Relaxed structures from a DFT study of the etch step (*Ge)3GeCl + H2O(g) → (*Ge)3Ge(OH) + HCl(g) (H2O replacing Cl) on Ge(111), with one Cl on each top Ge atom

They can include metastable forms, forms that only their symmetry keeps from distorting, and reference structures, such as a clean host or a free molecule. Many lattices were held, and may come from another functional. Learned potentials proposed many of the starting structures, and made any amorphous part.

A slab (9 Cl, 54 Ge, 11 H and 1 O atoms), relaxed in r2SCAN+rVV10 with the first 27 atoms held:
75
Lattice="11.9997 0 0 -5.9999 10.3921 0 0 0 25" pbc="T T F"
H 0 0 6
H 4 0 6
H 8 0 6
H -2 3.464 6
H 2 3.464 6
H 6 3.464 6
H -4 6.928 6
H 0 6.928 6
H 4 6.928 6
Ge 0 0 7.541
Ge 4 0 7.541
Ge 8 0 7.541
Ge -2 3.464 7.541
Ge 2 3.464 7.541
Ge 6 3.464 7.541
Ge -4 6.928 7.541
Ge 0 6.928 7.541
Ge 4 6.928 7.541
Ge 0 2.309 8.357
Ge 4 2.309 8.357
Ge 8 2.309 8.357
Ge -2 5.773 8.357
Ge 2 5.773 8.357
Ge 6 5.773 8.357
Ge -4 9.237 8.357
Ge 0 9.237 8.357
Ge 4 9.237 8.357
Ge 0.005 2.309 10.796
Ge 4.005 2.304 10.793
Ge 8.005 2.311 10.796
Ge -1.997 5.776 10.796
Ge 2.001 5.776 10.789
Ge 6.007 5.776 10.792
Ge -4 9.236 10.805
Ge 0.005 9.239 10.798
Ge 4.006 9.237 10.795
Ge 2.006 1.157 11.627
Ge 6.008 1.155 11.624
Ge 10.005 1.154 11.614
Ge 0.004 4.619 11.613
Ge 4.006 4.618 11.587
Ge 8.006 4.62 11.621
Ge -1.994 8.084 11.625
Ge 2.008 8.082 11.614
Ge 6 8.078 11.637
Ge 4.006 4.609 14.024
Ge 2.004 1.146 14.084
Ge 6.007 1.146 14.08
Ge 10.002 1.15 14.063
Ge -0.002 4.619 14.064
Ge 8.003 4.616 14.074
Ge -2.003 8.077 14.081
Ge 2.012 8.073 14.063
Ge 5.989 8.067 14.095
Ge -1.995 3.457 14.847
Ge 2.011 3.471 14.823
Ge 5.998 3.461 14.835
Ge 0.01 6.93 14.84
Ge 2.011 10.379 14.848
Ge 5.999 10.385 14.847
Ge 3.997 6.894 14.868
Ge 7.999 6.923 14.863
Ge -1.992 10.387 14.86
O 4.045 6.856 16.661
Cl 4.01 0.001 17.019
Cl -1.973 3.453 17.006
Cl 5.974 3.505 16.998
Cl 2.1 3.614 16.992
H 3.527 6.123 17.027
Cl 0.077 6.926 17.004
Cl 7.991 6.924 17.022
Cl 2.056 10.344 17.006
Cl 5.994 10.379 17.005
H 4.281 7.892 18.24
Cl 4.28 8.278 19.475

A slab (9 Cl, 54 Ge, 11 H and 1 O atoms), relaxed in r2SCAN+rVV10 with the first 27 atoms held:
75
Lattice="11.9997 0 0 -5.9999 10.3921 0 0 0 25" pbc="T T F"
H 0 0 6
H 4 0 6
H 8 0 6
H -2 3.464 6
H 2 3.464 6
H 6 3.464 6
H -4 6.928 6
H 0 6.928 6
H 4 6.928 6
Ge 0 0 7.541
Ge 4 0 7.541
Ge 8 0 7.541
Ge -2 3.464 7.541
Ge 2 3.464 7.541
Ge 6 3.464 7.541
Ge -4 6.928 7.541
Ge 0 6.928 7.541
Ge 4 6.928 7.541
Ge 0 2.309 8.357
Ge 4 2.309 8.357
Ge 8 2.309 8.357
Ge -2 5.773 8.357
Ge 2 5.773 8.357
Ge 6 5.773 8.357
Ge -4 9.237 8.357
Ge 0 9.237 8.357
Ge 4 9.237 8.357
Ge -0.007 2.321 10.795
Ge 3.993 2.321 10.795
Ge 7.992 2.322 10.795
Ge -2.005 5.785 10.795
Ge 1.995 5.785 10.795
Ge 5.995 5.786 10.795
Ge -4.007 9.248 10.796
Ge -0.007 9.25 10.795
Ge 3.993 9.25 10.795
Ge 1.994 1.165 11.615
Ge 5.994 1.166 11.617
Ge 9.993 1.166 11.616
Ge -0.003 4.629 11.616
Ge 3.997 4.63 11.616
Ge 7.996 4.631 11.616
Ge -2.005 8.093 11.617
Ge 1.995 8.093 11.616
Ge 5.993 8.094 11.618
Ge 2.003 1.15 14.066
Ge 6.005 1.154 14.069
Ge 10.002 1.155 14.067
Ge 0.005 4.617 14.069
Ge 4.005 4.617 14.067
Ge 8.003 4.62 14.068
Ge -1.998 8.083 14.068
Ge 2.003 8.082 14.068
Ge 6 8.082 14.071
Ge 0.003 -0.001 14.846
Ge -1.994 3.463 14.844
Ge 2.008 3.458 14.84
Ge 6.007 3.462 14.846
Ge -3.996 6.927 14.847
Ge 0.005 6.926 14.845
Ge 4.003 6.924 14.85
Ge -1.993 10.39 14.847
Ge 2.006 10.389 14.848
Cl 2.042 3.447 17.004
Cl -1.979 3.46 17.006
Cl 6.011 3.459 17.005
Cl -3.988 6.923 17.006
Cl 0.034 6.925 17.008
Cl 4.024 6.925 17.011
Cl -5.989 10.386 17.005
Cl -1.986 10.379 17.006
Cl 2.017 10.375 17.007
H 2.207 5.776 18.698
H 1.055 5.146 19.454
O 1.876 5.629 19.591

A slab (8 Cl, 54 Ge, 10 H and 1 O atoms), relaxed in r2SCAN+rVV10 with the first 27 atoms held:
73
Lattice="11.9997 0 0 -5.9999 10.3921 0 0 0 25" pbc="T T F"
H 0 0 6
H 4 0 6
H 8 0 6
H -2 3.464 6
H 2 3.464 6
H 6 3.464 6
H -4 6.928 6
H 0 6.928 6
H 4 6.928 6
Ge 0 0 7.541
Ge 4 0 7.541
Ge 8 0 7.541
Ge -2 3.464 7.541
Ge 2 3.464 7.541
Ge 6 3.464 7.541
Ge -4 6.928 7.541
Ge 0 6.928 7.541
Ge 4 6.928 7.541
Ge 0 2.309 8.357
Ge 4 2.309 8.357
Ge 8 2.309 8.357
Ge -2 5.773 8.357
Ge 2 5.773 8.357
Ge 6 5.773 8.357
Ge -4 9.237 8.357
Ge 0 9.237 8.357
Ge 4 9.237 8.357
Ge 0.004 2.312 10.797
Ge 4 2.312 10.803
Ge 7.999 2.309 10.795
Ge -1.999 5.773 10.796
Ge 2.001 5.774 10.795
Ge 5.998 5.769 10.793
Ge -3.997 9.239 10.794
Ge 0.003 9.237 10.796
Ge 4.002 9.239 10.791
Ge 2.001 1.154 11.628
Ge 6.002 1.153 11.623
Ge 10.004 1.156 11.613
Ge 0.003 4.62 11.62
Ge 3.999 4.622 11.632
Ge 8.001 4.617 11.616
Ge -1.996 8.082 11.618
Ge 2.006 8.083 11.614
Ge 6.004 8.079 11.598
Ge 6.001 8.076 14.037
Ge 2.005 1.159 14.084
Ge 6.002 1.157 14.077
Ge 10.001 1.157 14.064
Ge 0.004 4.621 14.073
Ge 4.001 4.636 14.088
Ge 7.999 4.619 14.067
Ge -1.993 8.08 14.069
Ge 2.02 8.073 14.062
Ge -1.997 3.466 14.844
Ge -3.999 6.931 14.832
Ge 0.013 6.931 14.842
Ge 2.005 10.381 14.832
Ge 6 10.377 14.823
Ge 2.006 3.469 14.857
Ge 5.999 3.466 14.851
Ge 4.02 6.935 14.886
Ge -1.995 10.387 14.851
O 4.044 6.832 16.661
Cl 6.015 3.45 17.011
Cl 10.009 3.446 17.005
Cl 1.999 3.453 17.017
Cl 0.026 6.928 17.003
Cl 7.978 6.929 16.995
Cl 2.049 10.325 17
Cl 5.932 10.254 16.993
Cl -1.997 10.379 17.012
H 4.257 7.678 17.079

A slab (8 Cl, 54 Ge, 10 H and 1 O atoms), relaxed in r2SCAN+rVV10 with the first 27 atoms held:
73
Lattice="11.9997 0 0 -5.9999 10.3921 0 0 0 25" pbc="T T F"
H 0 0 6
H 4 0 6
H 8 0 6
H -2 3.464 6
H 2 3.464 6
H 6 3.464 6
H -4 6.928 6
H 0 6.928 6
H 4 6.928 6
Ge 0 0 7.541
Ge 4 0 7.541
Ge 8 0 7.541
Ge -2 3.464 7.541
Ge 2 3.464 7.541
Ge 6 3.464 7.541
Ge -4 6.928 7.541
Ge 0 6.928 7.541
Ge 4 6.928 7.541
Ge 0 2.309 8.357
Ge 4 2.309 8.357
Ge 8 2.309 8.357
Ge -2 5.773 8.357
Ge 2 5.773 8.357
Ge 6 5.773 8.357
Ge -4 9.237 8.357
Ge 0 9.237 8.357
Ge 4 9.237 8.357
Ge 0 2.31 10.795
Ge 4.003 2.303 10.794
Ge 8.002 2.309 10.795
Ge -2.002 5.776 10.795
Ge 2 5.777 10.792
Ge 6.004 5.776 10.794
Ge -4.004 9.237 10.804
Ge 0.005 9.234 10.798
Ge 4.002 9.23 10.796
Ge 10.003 1.149 11.613
Ge 2 1.158 11.625
Ge 6.007 1.15 11.619
Ge 0.002 4.62 11.611
Ge 4.004 4.617 11.593
Ge 8.002 4.618 11.618
Ge -1.997 8.084 11.622
Ge 2.005 8.081 11.625
Ge 5.998 8.078 11.639
Ge 4.008 4.617 14.033
Ge 2 1.148 14.082
Ge 6.009 1.147 14.073
Ge 10.002 1.151 14.065
Ge 0.001 4.619 14.062
Ge 8.002 4.619 14.07
Ge -2 8.078 14.076
Ge 2.022 8.069 14.075
Ge 5.986 8.071 14.098
Ge -1.996 3.46 14.842
Ge 2.015 3.471 14.821
Ge 5.999 3.461 14.833
Ge 0.011 6.93 14.835
Ge -1.994 10.389 14.848
Ge 2.009 10.38 14.845
Ge 4.005 6.896 14.894
Ge 8 6.926 14.856
Ge 5.999 10.387 14.854
O 4.09 6.911 16.67
Cl 0.006 0.016 17.015
Cl 4.01 0.007 17.01
Cl -1.974 3.461 17.003
Cl 5.986 3.503 16.997
Cl 2.091 3.605 16.992
Cl -3.977 6.921 17.016
Cl 0.068 6.92 17.002
Cl 2.021 10.38 17.006
H 3.544 6.219 17.069
